Relaxed structures: Fm-3m Ar(111) on P21/c ZrO2(110)

10 cells of Ar(111) on 3 of ZrO2(110), with [01-1] along [1-10]; the film is strained by +0.1% and +0.0% in the plane and +0.1% along its normal. The learned potential PET-MAD placed the film on the substrate, for up to three pairs of terminations. DFT then relaxed up to 6 Å on each side of the interface, with the rest of the substrate held and the rest of the film rigid, and the same atoms of each slab alone.

The interface (Ar70O120Zr60), relaxed in r2SCAN+rVV10:
250
Lattice="-0.8306 7.2795 0 -15.9546 0 0 0 0 51.2" pbc="T T F"
O -13.174 4.173 6.52
O -7.856 4.173 6.52
O -2.538 4.173 6.52
O -15.693 4.269 6.575
O -10.375 4.269 6.575
O -5.057 4.269 6.575
O -12.872 7.166 6.65
O -7.554 7.166 6.65
O -2.236 7.166 6.65
O -14.65 0.494 6.856
O -9.332 0.494 6.856
O -4.014 0.494 6.856
Zr -14.52 2.585 6.894
Zr -9.202 2.585 6.894
Zr -3.884 2.585 6.894
Zr -14.417 5.926 7.021
Zr -9.099 5.926 7.021
Zr -3.781 5.926 7.021
O -16.197 2.266 8.015
O -10.879 2.266 8.015
O -5.561 2.266 8.015
Zr -11.851 4.085 8.148
Zr -6.532 4.085 8.148
Zr -1.214 4.085 8.148
Zr -11.016 0.221 8.301
Zr -5.697 0.221 8.301
Zr -0.379 0.221 8.301
O -13.52 2.708 8.544
O -8.201 2.708 8.544
O -2.883 2.708 8.544
O -15.898 5.817 8.611
O -10.58 5.817 8.611
O -5.261 5.817 8.611
O -13.26 5.721 8.726
O -7.942 5.721 8.726
O -2.624 5.721 8.726
O -12.216 0.65 10.075
O -6.898 0.65 10.075
O -1.58 0.65 10.075
O -14.869 0.74 10.156
O -9.55 0.74 10.156
O -4.232 0.74 10.156
O -11.858 3.644 10.245
O -6.539 3.644 10.245
O -1.221 3.644 10.245
Zr -14.511 6.253 10.386
Zr -9.193 6.253 10.386
Zr -3.875 6.253 10.386
Zr -13.584 2.401 10.59
Zr -8.265 2.401 10.59
Zr -2.947 2.401 10.59
O -14.517 4.216 10.829
O -9.199 4.216 10.829
O -3.881 4.216 10.829
O -16.26 5.966 11.558
O -10.942 5.966 11.558
O -5.623 5.966 11.558
Zr -10.996 0.512 11.867
Zr -5.677 0.512 11.867
Zr -0.359 0.512 11.867
Zr -16.259 3.964 12.059
Zr -10.941 3.964 12.059
Zr -5.623 3.964 12.059
O -13.601 6.591 12.166
O -8.283 6.591 12.166
O -2.964 6.591 12.166
O -15.027 2.185 12.274
O -12.368 2.24 12.327
O -9.709 2.185 12.274
O -7.05 2.24 12.327
O -4.391 2.185 12.274
O -1.732 2.24 12.327
O -12.227 4.419 13.72
O -6.909 4.419 13.72
O -1.591 4.419 13.72
O -14.886 4.474 13.774
O -9.568 4.474 13.774
O -4.25 4.474 13.774
O -10.995 0.068 13.882
O -5.677 0.068 13.882
O -0.358 0.068 13.882
Zr -13.655 2.695 13.988
Zr -8.336 2.695 13.988
Zr -3.018 2.695 13.988
Zr -13.6 6.147 14.181
Zr -8.282 6.147 14.181
Zr -2.963 6.147 14.181
O -13.654 0.693 14.49
O -8.335 0.693 14.49
O -3.017 0.693 14.49
O -15.429 2.43 15.196
O -10.111 2.43 15.196
O -4.793 2.43 15.196
Zr -16.314 4.255 15.505
Zr -10.996 4.255 15.505
Zr -5.677 4.255 15.505
Zr -15.428 0.428 15.698
Zr -10.11 0.428 15.698
Zr -4.792 0.428 15.698
O -12.77 3.055 15.804
O -7.452 3.055 15.804
O -2.134 3.055 15.804
O -15.027 5.928 15.913
O -9.709 5.928 15.913
O -4.391 5.928 15.913
O -12.368 5.983 15.966
O -7.05 5.983 15.966
O -1.732 5.983 15.966
O -14.056 0.938 17.412
O -11.397 0.883 17.359
O -8.738 0.938 17.412
O -6.079 0.883 17.359
O -3.419 0.938 17.412
O -0.76 0.883 17.359
O -16.313 3.811 17.52
O -10.995 3.811 17.52
O -5.677 3.811 17.52
Zr -13.655 6.438 17.627
Zr -8.336 6.438 17.627
Zr -3.018 6.438 17.627
Zr -12.769 2.611 17.819
Zr -7.451 2.611 17.819
Zr -2.133 2.611 17.819
O -13.654 4.436 18.128
O -8.335 4.436 18.128
O -3.017 4.436 18.128
O -15.397 6.185 18.869
O -10.078 6.184 18.872
O -4.762 6.185 18.87
Zr -15.498 0.719 19.106
Zr -10.178 0.718 19.106
Zr -4.863 0.717 19.109
Zr -15.404 4.147 19.302
Zr -10.085 4.146 19.304
Zr -4.769 4.148 19.305
O -12.735 6.749 19.439
O -7.422 6.75 19.444
O -2.103 6.752 19.441
O -14.212 2.38 19.532
O -8.894 2.38 19.535
O -3.577 2.382 19.534
O -11.546 2.465 19.608
O -6.229 2.468 19.613
O -0.91 2.469 19.611
O -11.345 4.667 20.959
O -6.027 4.674 20.963
O -0.709 4.677 20.956
O -14.025 4.584 21.068
O -8.708 4.579 21.084
O -3.389 4.588 21.075
O -15.582 0.432 21.151
O -10.263 0.431 21.155
O -4.948 0.43 21.156
Zr -12.751 2.895 21.37
Zr -7.43 2.892 21.383
Zr -2.114 2.899 21.376
Zr -12.745 6.315 21.532
Zr -7.428 6.316 21.545
Zr -2.108 6.322 21.538
O -12.908 0.851 21.645
O -2.27 0.855 21.648
O -7.593 0.848 21.657
Zr -15.491 4.475 22.662
Zr -10.177 4.464 22.675
Zr -4.852 4.474 22.673
Zr -14.555 0.546 22.797
Zr -9.246 0.538 22.806
Zr -3.92 0.545 22.801
O -14.423 2.637 22.817
O -9.095 2.627 22.844
O -3.778 2.634 22.824
O -11.71 3.202 23.015
O -6.385 3.216 23.021
O -1.076 3.23 23.02
O -14.206 6.134 23.096
O -8.893 6.131 23.119
O -3.566 6.139 23.107
O -11.423 6.205 23.151
O -6.096 6.22 23.165
O -0.776 6.226 23.161
Ar -13.672 1.115 25.721
Ar -10.117 0.675 25.792
Ar -3.884 0.841 25.825
Ar -4.336 4.41 25.847
Ar -10.395 4.251 25.888
Ar -13.928 4.73 25.971
Ar -7.215 2.467 26.147
Ar -7.554 6.147 26.248
Ar -0.973 2.815 26.361
Ar -1.494 6.437 26.372
Ar -11.341 2.131 28.941
Ar -11.755 5.771 28.923
Ar -4.97 2.448 29.058
Ar -5.372 6.098 29.145
Ar -15.082 7.108 29.13
Ar -7.959 0.453 29.235
Ar -14.671 3.453 29.249
Ar -8.361 4.087 29.222
Ar -1.671 0.995 29.32
Ar -2.087 4.622 29.323
Ar -5.879 0.607 32.197
Ar -15.534 1.334 32.197
Ar -9.236 2.062 32.197
Ar -2.937 2.79 32.197
Ar -12.593 3.518 32.197
Ar -6.294 4.246 32.197
Ar -15.95 4.974 32.197
Ar -9.651 5.702 32.197
Ar -3.352 6.43 32.197
Ar -13.008 7.158 32.197
Ar -10.078 0.121 35.19
Ar -3.779 0.849 35.19
Ar -13.435 1.577 35.19
Ar -7.136 2.305 35.19
Ar -0.837 3.033 35.19
Ar -10.493 3.761 35.19
Ar -4.194 4.489 35.19
Ar -13.85 5.217 35.19
Ar -7.551 5.945 35.19
Ar -1.253 6.673 35.19
Ar -7.978 0.364 38.183
Ar -1.679 1.092 38.183
Ar -11.335 1.82 38.183
Ar -5.037 2.548 38.183
Ar -14.692 3.276 38.183
Ar -8.393 4.004 38.183
Ar -2.095 4.732 38.183
Ar -11.751 5.46 38.183
Ar -5.452 6.188 38.183
Ar -15.108 6.915 38.183
Ar -5.885 0.571 41.318
Ar -15.54 1.299 41.318
Ar -9.242 2.027 41.318
Ar -2.943 2.755 41.318
Ar -12.599 3.483 41.318
Ar -6.3 4.211 41.318
Ar -15.956 4.939 41.318
Ar -9.657 5.667 41.318
Ar -3.358 6.395 41.318
Ar -13.014 7.123 41.318
Ar -10.084 0.098 44.405
Ar -3.785 0.826 44.405
Ar -13.441 1.554 44.405
Ar -7.142 2.282 44.405
Ar -0.843 3.01 44.405
Ar -10.499 3.738 44.405
Ar -4.2 4.466 44.405
Ar -13.856 5.194 44.405
Ar -7.557 5.921 44.405
Ar -1.258 6.649 44.405

The strained slab of Fm-3m Ar(111) alone (Ar70), relaxed in r2SCAN+rVV10:
70
Lattice="-0.8306 7.2795 0 -15.9546 0 0 0 0 32" pbc="T T F"
Ar -10.188 0.554 6.696
Ar -3.895 1.282 6.734
Ar -13.541 2.011 6.72
Ar -7.261 2.733 6.708
Ar -0.963 3.461 6.724
Ar -10.611 4.196 6.721
Ar -4.317 4.927 6.714
Ar -13.966 5.633 6.71
Ar -7.659 6.389 6.721
Ar -1.365 7.097 6.71
Ar -14.404 0.075 9.8
Ar -8.092 0.806 9.813
Ar -1.779 1.547 9.777
Ar -11.441 2.278 9.794
Ar -5.151 2.997 9.768
Ar -14.793 3.728 9.793
Ar -8.498 4.452 9.804
Ar -2.216 5.166 9.798
Ar -11.869 5.922 9.79
Ar -5.57 6.633 9.798
Ar -5.938 0.282 13.097
Ar -15.593 1.01 13.097
Ar -9.295 1.738 13.097
Ar -2.996 2.465 13.097
Ar -12.652 3.193 13.097
Ar -6.353 3.921 13.097
Ar -16.009 4.649 13.097
Ar -9.71 5.377 13.097
Ar -3.411 6.105 13.097
Ar -13.067 6.833 13.097
Ar -3.838 0.524 16.09
Ar -13.494 1.252 16.09
Ar -7.195 1.98 16.09
Ar -0.896 2.708 16.09
Ar -10.552 3.436 16.09
Ar -4.253 4.164 16.09
Ar -13.909 4.892 16.09
Ar -7.61 5.62 16.09
Ar -1.312 6.348 16.09
Ar -10.967 7.076 16.09
Ar -8.037 0.039 19.083
Ar -1.738 0.767 19.083
Ar -11.394 1.495 19.083
Ar -5.096 2.223 19.083
Ar -14.751 2.951 19.083
Ar -8.453 3.679 19.083
Ar -2.154 4.407 19.083
Ar -11.809 5.135 19.083
Ar -5.511 5.863 19.083
Ar -15.167 6.59 19.083
Ar -5.944 0.246 22.217
Ar -15.599 0.974 22.217
Ar -9.3 1.702 22.217
Ar -3.002 2.43 22.217
Ar -12.658 3.158 22.217
Ar -6.359 3.886 22.217
Ar -16.015 4.614 22.217
Ar -9.716 5.342 22.217
Ar -3.417 6.07 22.217
Ar -13.073 6.798 22.217
Ar -3.844 0.501 25.304
Ar -13.5 1.229 25.304
Ar -7.201 1.957 25.304
Ar -0.902 2.685 25.304
Ar -10.558 3.413 25.304
Ar -4.259 4.141 25.304
Ar -13.915 4.869 25.304
Ar -7.616 5.596 25.304
Ar -1.317 6.324 25.304
Ar -10.973 7.052 25.304
